Relaxed structures: Fm-3m NaBr(100) on R-3m KDyS2(0001)

5 cells of NaBr(100) on 6 of KDyS2(0001), with [011] along [11-20]; the film is strained by +0.3% and −3.5% in the plane and +0.8% along its normal. The learned potential PET-MAD placed the film on the substrate, for up to three pairs of terminations. DFT then relaxed up to 6 Å on each side of the interface, with the rest of the substrate held and the rest of the film rigid, and the same atoms of each slab alone.

The interface (35 Br, 18 Dy, 18 K, 35 Na and 36 S atoms), relaxed in r2SCAN+rVV10:
142
Lattice="-2.0092 3.48 0 -18.0827 -10.44 0 0 0 56" pbc="T T F"
K -16.099 -6.976 6.947
K -10.072 -3.496 6.947
K -4.044 -0.016 6.947
S -18.079 -8.116 8.826
S -14.072 -8.123 8.789
S -12.051 -4.636 8.826
S -8.045 -4.644 8.789
S -6.024 -1.156 8.826
S -2.017 -1.163 8.789
Dy -16.095 -9.291 10.316
Dy -14.05 -5.794 10.27
Dy -10.067 -5.811 10.316
Dy -8.022 -2.314 10.27
Dy -4.04 -2.331 10.316
Dy -1.995 1.166 10.27
S -12.071 -6.968 11.787
S -16.059 -6.95 11.785
S -10.031 -3.47 11.785
S -6.044 -3.488 11.787
S -4.004 0.01 11.785
S -0.016 -0.008 11.787
K -18.083 -8.12 13.918
K -14.064 -8.12 13.918
K -12.055 -4.64 13.918
K -8.037 -4.64 13.918
K -6.028 -1.16 13.918
K -2.009 -1.16 13.918
S -16.074 -9.28 16.073
S -14.064 -5.8 16.073
S -10.046 -5.8 16.073
S -8.037 -2.32 16.073
S -4.018 -2.32 16.073
S -2.009 1.16 16.073
Dy -16.073 -6.96 17.555
Dy -12.055 -6.96 17.555
Dy -10.046 -3.48 17.555
Dy -6.028 -3.48 17.555
Dy -4.018 0 17.555
Dy 0 0 17.555
S -18.083 -8.12 19.037
S -14.064 -8.12 19.037
S -12.055 -4.64 19.037
S -8.037 -4.64 19.037
S -6.028 -1.16 19.037
S -2.009 -1.16 19.037
K -16.074 -9.28 21.192
K -14.064 -5.8 21.192
K -10.046 -5.8 21.192
K -8.037 -2.32 21.192
K -4.018 -2.32 21.192
K -2.009 1.16 21.192
S -16.079 -6.972 23.313
S -14.033 -3.478 23.324
S -2.016 3.466 23.317
S -9.997 -3.482 23.388
S -8.031 -0.026 23.398
S -4.044 -0.033 23.36
Dy -18.089 -8.133 24.818
Dy -16.058 -4.641 24.799
Dy -6.004 -1.179 24.84
Dy -3.97 2.329 24.828
Dy -12.088 -4.678 24.854
Dy -10.047 -1.195 24.86
S -18.085 -5.809 26.267
S -14.069 -5.815 26.277
S -12.046 -2.337 26.291
S -2 1.147 26.261
S -6.041 1.119 26.373
S -7.99 -2.341 26.451
Na -7.988 -0.057 28.111
K -16.083 -6.966 28.159
K -10.178 -3.579 28.285
K -3.884 0.048 28.273
Br -8.016 -4.598 30.628
Br -4.1 -2.336 30.639
Br -15.109 -8.664 30.937
Br -11.448 -6.541 31.088
Br -0.7 -0.335 31.096
Na -18.045 -8.027 31.206
Na -14.192 -5.804 31.19
Na -10.625 -3.764 31.428
Na -3.519 0.34 31.433
Na -7.78 -4.414 33.884
Na -4.377 -2.449 33.9
Na -15.119 -8.647 34.08
Br -17.929 -7.949 34.076
Na -11.471 -6.542 34.098
Br -14.322 -5.867 34.07
Br -7.084 -1.691 34.085
Na -0.689 -0.316 34.103
Br -10.662 -3.755 34.173
Br -3.506 0.377 34.177
Br -15.122 -8.649 37.06
Na -17.934 -7.953 37.06
Br -11.505 -6.561 37.06
Na -14.318 -5.865 37.06
Br -7.888 -4.473 37.06
Na -10.701 -3.777 37.06
Br -4.272 -2.385 37.06
Na -7.085 -1.689 37.06
Br -0.655 -0.297 37.06
Na -3.468 0.399 37.06
Na -15.122 -8.649 40.029
Br -17.934 -7.953 40.029
Na -11.505 -6.561 40.029
Br -14.318 -5.865 40.029
Na -7.888 -4.473 40.029
Br -10.701 -3.777 40.029
Na -4.272 -2.385 40.029
Br -7.085 -1.689 40.029
Na -0.655 -0.297 40.029
Br -3.468 0.399 40.029
Br -15.122 -8.649 42.998
Na -17.934 -7.953 42.998
Br -11.505 -6.561 42.998
Na -14.318 -5.865 42.998
Br -7.888 -4.473 42.998
Na -10.701 -3.777 42.998
Br -4.272 -2.385 42.998
Na -7.085 -1.689 42.998
Br -0.655 -0.297 42.998
Na -3.468 0.399 42.998
Br -17.93 -7.955 45.947
Br -14.314 -5.867 45.947
Br -10.697 -3.779 45.947
Br -7.081 -1.691 45.947
Br -3.464 0.397 45.947
Na -15.11 -8.646 45.985
Na -11.494 -6.558 45.985
Na -7.877 -4.47 45.985
Na -4.261 -2.382 45.985
Na -0.644 -0.294 45.985
Na -17.927 -7.955 48.86
Na -14.311 -5.867 48.86
Na -10.694 -3.779 48.86
Na -7.077 -1.691 48.86
Na -3.461 0.397 48.86
Br -15.115 -8.653 49.002
Br -11.499 -6.565 49.002
Br -7.882 -4.477 49.002
Br -4.266 -2.389 49.002
Br -0.649 -0.301 49.002

The strained slab of Fm-3m NaBr(100) alone (35 Br and 35 Na atoms), relaxed in r2SCAN+rVV10:
70
Lattice="-2.0092 3.48 0 -18.0827 -10.44 0 0 0 32" pbc="T T F"
Br -15.137 -8.618 7.03
Br -11.521 -6.528 7.034
Br -7.904 -4.439 7.032
Br -4.288 -2.353 7.031
Br -0.671 -0.265 7.033
Na -17.95 -7.92 7.175
Na -14.332 -5.83 7.173
Na -10.714 -3.739 7.175
Na -7.099 -1.653 7.179
Na -3.483 0.434 7.183
Na -15.142 -8.614 10.032
Na -11.524 -6.531 10.036
Na -7.911 -4.441 10.034
Na -4.293 -2.351 10.031
Na -0.674 -0.264 10.036
Br -17.956 -7.921 10.081
Br -14.338 -5.835 10.079
Br -10.723 -3.745 10.078
Br -7.105 -1.659 10.079
Br -3.489 0.431 10.077
Br -15.144 -8.616 13.028
Na -17.957 -7.92 13.028
Br -11.528 -6.528 13.028
Na -14.341 -5.832 13.028
Br -7.911 -4.44 13.028
Na -10.724 -3.744 13.028
Br -4.295 -2.352 13.028
Na -7.108 -1.656 13.028
Br -0.678 -0.264 13.028
Na -3.491 0.432 13.028
Na -15.144 -8.616 15.997
Br -17.957 -7.92 15.997
Na -11.528 -6.528 15.997
Br -14.341 -5.832 15.997
Na -7.911 -4.44 15.997
Br -10.724 -3.744 15.997
Na -4.295 -2.352 15.997
Br -7.108 -1.656 15.997
Na -0.678 -0.264 15.997
Br -3.491 0.432 15.997
Br -15.144 -8.616 18.966
Na -17.957 -7.92 18.966
Br -11.528 -6.528 18.966
Na -14.341 -5.832 18.966
Br -7.911 -4.44 18.966
Na -10.724 -3.744 18.966
Br -4.295 -2.352 18.966
Na -7.108 -1.656 18.966
Br -0.678 -0.264 18.966
Na -3.491 0.432 18.966
Br -17.953 -7.922 21.916
Br -14.337 -5.834 21.916
Br -10.72 -3.746 21.916
Br -7.104 -1.658 21.916
Br -3.487 0.43 21.916
Na -15.133 -8.613 21.954
Na -11.517 -6.525 21.954
Na -7.9 -4.437 21.954
Na -4.284 -2.349 21.954
Na -0.667 -0.261 21.954
Na -17.95 -7.922 24.829
Na -14.333 -5.834 24.829
Na -10.717 -3.746 24.829
Na -7.1 -1.658 24.829
Na -3.484 0.43 24.829
Br -15.138 -8.62 24.97
Br -11.522 -6.532 24.97
Br -7.905 -4.444 24.97
Br -4.289 -2.356 24.97
Br -0.672 -0.268 24.97
